Relaxed crystal structures

Zr2Au3 (P4/nmm), relaxed in r2SCAN:
{"group": "P4/nmm", "origin": 2, "cell": {"a": 3.56, "c": 15.168}, "sites": [["Zr", "2c", 0.25, 0.25, 0.0629], ["Zr", "2c", 0.25, 0.25, 0.6464], ["Au", "2c", 0.25, 0.25, 0.258], ["Au", "2c", 0.25, 0.25, 0.4526], ["Au", "2c", 0.25, 0.25, 0.8432]]}

Zr2Ga3 (Fdd2), relaxed in r2SCAN:
{"group": "Fdd2", "cell": {"a": 9.459, "b": 13.804, "c": 5.497}, "sites": [["Zr", "16b", 0.0714, 0.198, 0], ["Ga", "8a", 0, 0, 0.1412], ["Ga", "16b", 0.0703, 0.1169, 0.5093]]}

Zr2In3 (P4/m), relaxed in r2SCAN:
{"group": "P4/m", "cell": {"a": 7.035, "c": 4.476}, "sites": [["Zr", "4j", 0.1972, 0.3764, 0], ["In", "1a", 0, 0, 0], ["In", "1d", 0.5, 0.5, 0.5], ["In", "4k", 0.1041, 0.6848, 0.5]]}

Zr2H3 (P42/mcm), relaxed in r2SCAN:
{"group": "P4_2/mcm", "cell": {"a": 4.779, "c": 4.757}, "sites": [["Zr", "4i", 0.2607, 0.2607, 0], ["H", "2b", 0, 0, 0.25], ["H", "4e", 0, 0.5, 0.25]]}

Zr (Fm-3m), relaxed in r2SCAN:
{"group": "Fm-3m", "cell": {"a": 4.536}, "sites": [["Zr", "4a", 0, 0, 0]]}
